Relaxed structures from a DFT study of CH3N adsorbed on Ni-terminated δ-Ni2Si(100) (axes b < a < c)

They can include metastable forms and reference structures, such as a clean host or a free molecule. Learned potentials proposed many of the starting structures, and made any amorphous part.

A slab (CH3NNi48Si24), relaxed in rev-vdW-DF2 with the first 32 atoms held:
77
Lattice="10.2355 0 0 -0.551 10.2207 0 0 0 22.5" pbc="T T F"
Ni 0.311 1.679 6
Ni 7.85 4.234 6
Ni 5.154 6.789 6
Ni 2.457 9.344 6
Ni 4.737 0.949 6.646
Ni 2.041 3.504 6.646
Ni 9.58 6.059 6.646
Ni 6.883 8.614 6.646
Si 9.008 0.055 6.872
Si 6.311 2.61 6.872
Si 3.615 5.165 6.872
Si 0.918 7.72 6.872
Si 2.542 1.332 7.232
Si -0.155 3.887 7.232
Si 7.384 6.443 7.232
Si 4.687 8.998 7.232
Ni 8.507 2.226 7.459
Ni 5.81 4.782 7.459
Ni 3.114 7.337 7.459
Ni 0.417 9.892 7.459
Ni 6.777 0.401 8.104
Ni 4.081 2.956 8.104
Ni 1.384 5.511 8.104
Ni 8.923 8.067 8.104
Ni 0.762 2.154 8.508
Ni 8.3 4.709 8.508
Ni 5.604 7.264 8.508
Ni 2.907 9.819 8.508
Ni 9.268 0.329 9.154
Ni 6.571 2.884 9.154
Ni 3.874 5.439 9.154
Ni 1.178 7.994 9.154
Si 4.996 1.217 9.325
Si 9.831 6.337 9.339
Si 7.143 8.879 9.34
Si 2.302 3.789 9.373
Si 8.76 2.463 9.78
Si 6.041 5.027 9.775
Si 3.346 7.571 9.794
Si 0.64 10.152 9.779
Ni 2.792 1.608 9.92
Ni 0.081 4.14 9.929
Ni 7.606 6.686 9.934
Ni 4.918 9.233 9.932
Ni 7.231 0.807 10.521
Ni 1.767 5.968 10.535
Ni 9.335 8.528 10.54
Ni 4.517 3.457 10.581
Ni 0.433 1.784 11.049
Ni 2.472 9.421 11.008
Ni 7.838 4.235 11.051
Ni 5.129 6.699 11.12
Ni 4.712 0.896 11.547
Ni 2.12 3.539 11.635
Ni 9.511 6.017 11.555
Ni 6.816 8.534 11.567
Si 6.326 2.463 12.037
Ni 8.552 2.153 12.204
Ni 2.997 7.374 12.192
Si 0.77 7.684 12.229
Ni 0.373 9.907 12.211
Si 2.568 1.325 12.258
Si -0.15 3.87 12.255
Si 7.345 6.377 12.267
Si 4.653 8.939 12.268
Si 8.359 10.145 12.268
Ni 5.863 4.649 12.449
Si 3.517 5.212 12.418
Ni 6.728 0.329 12.875
Ni 1.274 5.54 12.886
Ni 8.842 7.997 12.901
Ni 4.208 2.811 12.99
N 4.438 4.547 13.751
C 4.595 4.946 15.144
H 4.811 6.026 15.211
H 5.419 4.391 15.615
H 3.669 4.742 15.707

A slab (CH3NNi48Si24), relaxed in rev-vdW-DF2 with the first 32 atoms held:
77
Lattice="10.2355 0 0 -0.551 10.2207 0 0 0 22.5" pbc="T T F"
Ni 0.311 1.679 6
Ni 7.85 4.234 6
Ni 5.154 6.789 6
Ni 2.457 9.344 6
Ni 4.737 0.949 6.646
Ni 2.041 3.504 6.646
Ni 9.58 6.059 6.646
Ni 6.883 8.614 6.646
Si 9.008 0.055 6.872
Si 6.311 2.61 6.872
Si 3.615 5.165 6.872
Si 0.918 7.72 6.872
Si 2.542 1.332 7.232
Si -0.155 3.887 7.232
Si 7.384 6.443 7.232
Si 4.687 8.998 7.232
Ni 8.507 2.226 7.459
Ni 5.81 4.782 7.459
Ni 3.114 7.337 7.459
Ni 0.417 9.892 7.459
Ni 6.777 0.401 8.104
Ni 4.081 2.956 8.104
Ni 1.384 5.511 8.104
Ni 8.923 8.067 8.104
Ni 0.762 2.154 8.508
Ni 8.3 4.709 8.508
Ni 5.604 7.264 8.508
Ni 2.907 9.819 8.508
Ni 9.268 0.329 9.154
Ni 6.571 2.884 9.154
Ni 3.874 5.439 9.154
Ni 1.178 7.994 9.154
Si 4.994 1.226 9.345
Si 9.836 6.332 9.345
Si 7.141 8.888 9.345
Si 2.303 3.776 9.352
Si 8.738 2.461 9.786
Si 6.039 5.025 9.784
Si 3.335 7.587 9.786
Si 0.636 10.126 9.776
Ni 0.085 4.133 9.924
Ni 7.609 6.682 9.92
Ni 4.921 9.25 9.916
Ni 2.776 1.586 9.955
Ni 7.191 0.846 10.546
Ni 4.515 3.408 10.547
Ni 1.811 5.946 10.541
Ni 9.312 8.475 10.514
Ni 0.371 1.723 11.049
Ni 7.898 4.259 11.04
Ni 5.171 6.841 11.043
Ni 2.499 9.42 11.059
Ni 4.692 0.995 11.577
Ni 2.077 3.473 11.586
Ni 9.552 6.026 11.575
Ni 6.845 8.591 11.573
Ni 8.509 2.188 12.228
Si 6.284 2.568 12.226
Si -0.149 3.868 12.239
Ni 5.797 4.767 12.208
Si 3.579 5.165 12.179
Si 7.358 6.423 12.246
Ni 3.066 7.353 12.224
Si 4.657 9.023 12.24
Ni 0.317 9.79 12.157
Si 2.42 1.183 12.27
Si 0.822 7.62 12.311
Si 8.357 10.186 12.308
Ni 6.726 0.385 12.894
Ni 1.367 5.476 12.89
Ni 8.857 8.006 12.905
Ni 4.107 3.034 12.985
N 2.784 2.006 13.728
H 0.964 2.284 14.768
C 2.044 2.142 14.965
H 2.156 1.229 15.575
H 2.409 2.996 15.553

A slab (CH3NNi48Si24), relaxed in rev-vdW-DF2 with the first 32 atoms held:
77
Lattice="10.2355 0 0 -0.551 10.2207 0 0 0 22.5" pbc="T T F"
Ni 0.311 1.679 6
Ni 7.85 4.234 6
Ni 5.154 6.789 6
Ni 2.457 9.344 6
Ni 4.737 0.949 6.646
Ni 2.041 3.504 6.646
Ni 9.58 6.059 6.646
Ni 6.883 8.614 6.646
Si 9.008 0.055 6.872
Si 6.311 2.61 6.872
Si 3.615 5.165 6.872
Si 0.918 7.72 6.872
Si 2.542 1.332 7.232
Si -0.155 3.887 7.232
Si 7.384 6.443 7.232
Si 4.687 8.998 7.232
Ni 8.507 2.226 7.459
Ni 5.81 4.782 7.459
Ni 3.114 7.337 7.459
Ni 0.417 9.892 7.459
Ni 6.777 0.401 8.104
Ni 4.081 2.956 8.104
Ni 1.384 5.511 8.104
Ni 8.923 8.067 8.104
Ni 0.762 2.154 8.508
Ni 8.3 4.709 8.508
Ni 5.604 7.264 8.508
Ni 2.907 9.819 8.508
Ni 9.268 0.329 9.154
Ni 6.571 2.884 9.154
Ni 3.874 5.439 9.154
Ni 1.178 7.994 9.154
Si 2.303 3.776 9.346
Si 9.836 6.33 9.339
Si 5.002 1.221 9.354
Si 7.143 8.894 9.406
Si 8.739 2.468 9.78
Si 6.034 5.024 9.783
Si 3.337 7.566 9.774
Si 0.653 10.128 9.782
Ni 2.782 1.579 9.92
Ni 0.075 4.124 9.919
Ni 7.617 6.699 9.936
Ni 4.933 9.248 9.957
Ni 7.212 0.85 10.543
Ni 4.51 3.393 10.548
Ni 1.77 5.921 10.512
Ni 9.318 8.529 10.548
Ni 0.37 1.701 11.04
Ni 7.876 4.29 11.033
Ni 5.197 6.848 11.025
Ni 2.52 9.39 11.049
Ni 4.792 0.905 11.593
Ni 2.029 3.467 11.574
Ni 9.565 6.032 11.57
Ni 6.84 8.63 11.689
Si 9.036 0.035 12.165
Si 2.577 1.308 12.249
Ni 8.503 2.23 12.195
Si 6.274 2.602 12.246
Si -0.16 3.866 12.249
Ni 5.774 4.793 12.226
Si 7.394 6.419 12.248
Ni 3.021 7.222 12.159
Si 4.507 8.868 12.228
Ni 0.448 9.848 12.228
Si 3.537 5.058 12.316
Si 0.839 7.62 12.31
Ni 4.072 2.906 12.902
Ni 1.336 5.444 12.908
Ni 8.922 8.04 12.898
Ni 6.895 0.501 12.973
N 5.602 9.122 13.528
H 5.681 7.307 14.613
C 5.775 8.397 14.777
H 6.763 8.605 15.214
H 5.002 8.705 15.501

A slab (CH3NNi48Si24), relaxed in rev-vdW-DF2 with the first 32 atoms held:
77
Lattice="10.2355 0 0 -0.551 10.2207 0 0 0 22.5" pbc="T T F"
Ni 0.311 1.679 6
Ni 7.85 4.234 6
Ni 5.154 6.789 6
Ni 2.457 9.344 6
Ni 4.737 0.949 6.646
Ni 2.041 3.504 6.646
Ni 9.58 6.059 6.646
Ni 6.883 8.614 6.646
Si 9.008 0.055 6.872
Si 6.311 2.61 6.872
Si 3.615 5.165 6.872
Si 0.918 7.72 6.872
Si 2.542 1.332 7.232
Si -0.155 3.887 7.232
Si 7.384 6.443 7.232
Si 4.687 8.998 7.232
Ni 8.507 2.226 7.459
Ni 5.81 4.782 7.459
Ni 3.114 7.337 7.459
Ni 0.417 9.892 7.459
Ni 6.777 0.401 8.104
Ni 4.081 2.956 8.104
Ni 1.384 5.511 8.104
Ni 8.923 8.067 8.104
Ni 0.762 2.154 8.508
Ni 8.3 4.709 8.508
Ni 5.604 7.264 8.508
Ni 2.907 9.819 8.508
Ni 9.268 0.329 9.154
Ni 6.571 2.884 9.154
Ni 3.874 5.439 9.154
Ni 1.178 7.994 9.154
Si 4.985 1.228 9.35
Si 9.841 6.333 9.349
Si 2.307 3.764 9.363
Si 7.14 8.888 9.35
Si 8.743 2.463 9.787
Si 6.044 5.027 9.782
Si 3.336 7.584 9.79
Si 0.644 10.129 9.782
Ni 0.086 4.134 9.924
Ni 7.625 6.693 9.924
Ni 4.92 9.251 9.924
Ni 2.769 1.563 10.011
Ni 7.185 0.844 10.53
Ni 4.502 3.403 10.522
Ni 1.808 5.932 10.534
Ni 9.353 8.536 10.561
Ni 0.377 1.711 11.013
Ni 7.892 4.257 11.039
Ni 5.176 6.828 11.035
Ni 2.486 9.391 11.018
Ni 4.738 0.949 11.59
Ni 2.038 3.483 11.612
Ni 9.548 6.002 11.576
Ni 6.823 8.571 11.577
Ni 8.509 2.17 12.187
Ni 5.799 4.769 12.195
Ni 3.064 7.322 12.191
Si 0.821 7.62 12.238
Si 8.355 10.165 12.222
Si 6.296 2.553 12.283
Si -0.149 3.834 12.263
Si 3.558 5.135 12.287
Si 7.362 6.414 12.251
Si 4.633 8.999 12.263
Ni 0.338 9.818 12.297
Si 2.629 1.414 12.413
Ni 6.743 0.355 12.899
Ni 4.148 3.016 12.899
Ni 1.341 5.474 12.902
Ni 8.849 7.983 12.911
N 1.902 0.44 13.597
H 2.561 9.301 14.667
C 1.807 10.098 14.842
H 0.968 9.647 15.394
H 2.823 0.65 15.476
